Relaxed surfaces of Ba5GaI4 (I4/m)

Miller indices refer to the conventional cell with roughly a = 11.3 Å, c = 7.0 Å. A slab's termination, or an adsorbate's site, needn't be the most stable one. Unless it was free, the lattice is the bulk crystal's, which may come from another functional.

A (301) slab (20 Ba, 4 Ga and 16 I atoms), relaxed in r2SCAN+rVV10 with the first 16 atoms held:
40
Lattice="11.0903 0 0 5.5451 11.8103 0 0 0 29.2642" pbc="T T F"
Ba 5.545 5.672 12.241
I 1.001 1.614 12.47
Ba 13.567 9.254 12.91
I 8.982 5.202 13.125
Ba 4.454 1.163 13.318
Ga 5.545 8.741 13.873
Ba 12.181 4.509 14.428
I 7.653 0.47 14.621
Ba 8.613 8.229 14.836
I 4.544 4.059 15.276
Ba 0 0 15.505
I 12.092 7.752 15.734
Ba 8.022 3.581 16.173
I 8.982 11.34 16.389
Ba 4.454 7.301 16.582
Ga 11.09 3.069 17.137
Ba 6.677 4.01 8.014
I 10.118 3.668 8.614
I 6.697 7.245 9.136
Ba 11.058 11.528 9.15
Ba 2.463 2.987 9.619
I 14.439 10.794 9.839
Ba 9.934 6.728 10.252
Ga 5.555 2.608 10.601
Ba 6.609 10.155 11.113
I 13.181 6.101 11.263
Ba 8.657 2.068 11.539
I 10.105 9.702 12.03
Ba 12.22 10.733 17.634
I 7.682 6.641 17.918
Ba 3.088 2.576 18.214
Ba 11.169 6.065 18.635
I 15.697 10.163 18.626
I 6.564 2.167 19.014
Ba 8.171 9.682 19.601
I 3.56 5.694 19.68
Ba 9.961 1.648 19.788
Ga 11.199 8.924 19.928
I 1.981 0.92 21.108
Ba 13.895 8.608 21.299

A (201) slab (25 Ba, 5 Ga and 20 I atoms), relaxed in r2SCAN+rVV10 with the first 21 atoms held:
50
Lattice="11.0903 0 0 0 17.7849 0 0 0 28.2531" pbc="T T F"
I 6.547 1.403 11.972
I 7.653 6.059 12.235
Ba 2.477 15.007 12.305
Ba 3.068 2.037 12.767
I 8.982 10.985 12.837
I 10.089 15.641 13.1
Ba 4.454 6.979 13.389
Ga 0 2.717 13.62
Ba 5.545 11.61 13.62
Ba 6.636 16.24 13.851
I 1.001 7.578 14.139
I 2.108 12.234 14.402
Ba 8.022 3.398 14.473
Ba 8.613 8.212 14.934
I 3.437 17.16 15.004
I 4.544 4.032 15.267
Ba 9.999 13.154 15.556
Ba 0 0 15.787
Ga 5.545 8.892 15.787
Ba 1.091 4.631 16.018
I 6.547 13.753 16.307
I 7.552 11.481 7.947
Ba 2.848 7.381 8.557
Ba 4.42 12.398 9.11
Ba 5.549 16.866 9.614
I 1.017 13.115 9.743
Ga 0.122 7.95 9.795
Ba 8.176 8.739 9.964
I 2.166 17.75 10.036
Ba 8.64 13.655 10.483
I 3.569 4.776 10.648
I 4.629 9.421 10.896
Ba 10.021 0.781 11.235
Ga 5.541 14.264 11.463
Ba 0.082 5.365 11.575
Ba 1.136 10.164 11.714
I 7.607 0.667 16.616
Ba 2.463 9.574 16.744
I 8.931 5.475 17.168
Ba 3.046 14.373 17.166
I 10.086 10.152 17.448
Ba 4.366 1.437 17.557
Ba 5.569 6.307 17.713
Ga 11.028 15.256 17.784
Ba 6.678 10.793 18.123
I 1.148 2.13 18.558
Ba 8.01 15.752 18.729
I 3.582 11.691 19.32
I 4.569 16.497 19.7
Ba 1.093 16.865 20.194

A (150) slab (25 Ba, 5 Ga and 20 I atoms), relaxed in r2SCAN+rVV10 with the first 24 atoms held:
50
Lattice="6.9517 0 0 3.4759 28.2748 0 0 0 29.3458" pbc="T T F"
I 3.476 15.744 12.25
Ba 6.952 15.728 12.63
I 6.952 7.701 12.73
Ba 3.476 8.08 12.746
Ba 0 0 13.249
Ga 3.476 0 13.249
Ba 6.952 20.194 13.753
I 3.476 20.574 13.768
Ba 3.476 12.547 13.869
I 6.952 12.531 14.248
I 3.476 4.869 14.425
Ba 6.952 4.853 14.805
I 3.476 25.101 14.905
Ba 6.952 25.48 14.921
Ba 3.476 17.4 15.424
Ga 6.952 17.4 15.424
Ba 6.952 9.32 15.927
I 3.476 9.699 15.943
Ba 3.476 1.672 16.044
I 6.952 1.656 16.423
I 6.952 22.269 16.6
Ba 3.476 22.253 16.98
I 3.476 14.226 17.08
Ba 6.952 14.605 17.096
I 6.952 8.916 7.772
Ba 3.476 9.131 8.386
I 6.952 14.177 9.36
Ba 3.476 13.65 9.497
I 3.476 5.894 9.72
Ba 6.952 6.138 9.813
I 3.476 26.339 9.985
Ba 6.952 26.561 10.571
Ba 6.952 10.848 10.981
Ga 3.476 10.889 11.043
I 6.952 3.139 11.516
Ba 3.476 2.821 11.644
I 6.952 23.305 11.901
Ba 3.476 23.531 11.987
Ga 6.952 6.496 17.44
Ba 3.476 6.53 17.577
Ba 3.476 26.702 18.072
Ba 6.952 19.166 18.208
I 6.952 27.116 18.164
I 3.476 19.014 18.689
Ba 6.952 3.897 19.183
I 3.476 3.35 19.31
Ga 3.476 23.896 19.606
Ba 6.952 23.934 19.753
Ba 3.476 21.318 21.362
I 6.952 20.703 21.505

A (150) slab (40 Ba, 8 Ga and 32 I atoms), relaxed in r2SCAN+rVV10 with the first 22 atoms held:
80
Lattice="6.9517 0 0 3.4759 28.2748 0 0 0 35.8707" pbc="T T F"
Ba 6.952 9.32 15.927
I 3.476 9.699 15.943
Ba 3.476 1.672 16.044
I 6.952 1.656 16.423
I 6.952 22.269 16.6
Ba 3.476 22.253 16.98
I 3.476 14.226 17.08
Ba 6.952 14.605 17.096
Ba 3.476 6.525 17.599
Ga 6.952 6.525 17.599
Ba 3.476 26.719 18.102
I 6.952 27.099 18.118
Ba 6.952 19.072 18.219
I 3.476 19.056 18.598
I 6.952 11.394 18.775
Ba 3.476 11.378 19.155
I 3.476 3.351 19.255
Ba 6.952 3.73 19.271
Ga 3.476 23.925 19.774
Ba 6.952 23.925 19.774
Ba 3.476 15.844 20.277
I 6.952 16.224 20.293
I 6.952 8.929 7.769
Ba 3.476 9.134 8.373
I 6.952 14.185 9.344
Ba 3.476 13.653 9.524
I 3.476 5.909 9.721
Ba 6.952 6.232 9.942
I 3.476 26.364 9.93
Ba 6.952 26.584 10.547
Ga 3.476 10.871 11.038
Ba 6.952 10.855 10.98
I 6.952 3.137 11.457
Ba 3.476 2.878 11.676
I 6.952 23.322 11.887
Ba 3.476 23.671 12.097
I 3.476 15.758 12.263
Ba 3.476 8.032 12.712
Ba 6.952 15.629 12.664
I 6.952 7.796 12.877
Ga 3.476 0.023 13.222
Ba 3.476 28.254 13.182
I 3.476 20.585 13.654
Ba 6.952 20.231 13.819
Ba 3.476 12.504 13.872
I 6.952 12.486 14.231
I 3.476 4.882 14.476
Ba 6.952 4.833 14.762
Ba 6.952 25.449 14.872
I 3.476 25.191 15.056
Ba 3.476 17.428 15.411
Ga 6.952 17.409 15.398
Ba 6.952 8.188 20.404
I 3.476 8.158 20.783
I 6.952 0.514 20.939
Ba 3.476 0.469 21.26
I 6.952 20.796 21.449
Ba 3.476 21.148 21.449
Ba 6.952 13.016 22.015
Ga 3.476 13.067 21.986
Ba 3.476 4.916 22.498
I 6.952 5.325 22.518
Ba 3.476 25.601 22.588
I 6.952 25.573 23.011
I 3.476 17.955 23.073
Ba 6.952 17.885 23.431
Ba 3.476 10.296 23.537
I 6.952 9.783 23.674
Ga 3.476 2.072 23.92
Ba 6.952 2.121 24.097
Ba 3.476 14.859 24.731
Ba 6.952 22.34 24.692
I 3.476 22.74 24.704
I 6.952 14.674 25.212
Ba 6.952 27.816 25.735
I 3.476 27.234 25.861
Ga 6.952 19.489 26.092
Ba 3.476 19.527 26.253
Ba 6.952 16.946 27.882
I 3.476 16.34 28.055

A (130) slab (15 Ba, 3 Ga and 12 I atoms), relaxed in r2SCAN+rVV10 with the first 13 atoms held:
30
Lattice="6.9517 0 0 3.4759 17.5353 0 0 0 27.7953" pbc="T T F"
Ba 6.952 14.97 11.942
I 3.476 14.591 11.974
Ba 3.476 2.005 12.503
I 6.952 2.037 12.881
Ba 3.476 7.014 13.444
Ga 6.952 7.014 13.444
I 6.952 11.991 14.007
Ba 3.476 12.023 14.385
Ba 3.476 16.594 14.946
I 6.952 16.973 14.914
Ba 6.952 4.448 15.449
I 3.476 4.07 15.481
Ba 6.952 9.019 16.01
I 6.952 2.977 7.822
Ba 3.476 2.388 8.047
Ba 3.476 17.527 9.964
Ga 3.476 0.043 10.1
I 3.476 5.006 10.41
Ba 6.952 4.909 10.907
I 3.476 9.994 11.367
Ba 6.952 9.55 11.542
I 3.476 8.991 16.402
Ga 3.476 14.011 16.981
Ba 6.952 14.06 17.034
Ba 3.476 1.36 17.616
I 6.952 1.6 17.663
Ba 3.476 11.453 18.847
I 6.952 10.962 19.057
Ba 3.476 16.092 19.395
I 6.952 16.365 19.972
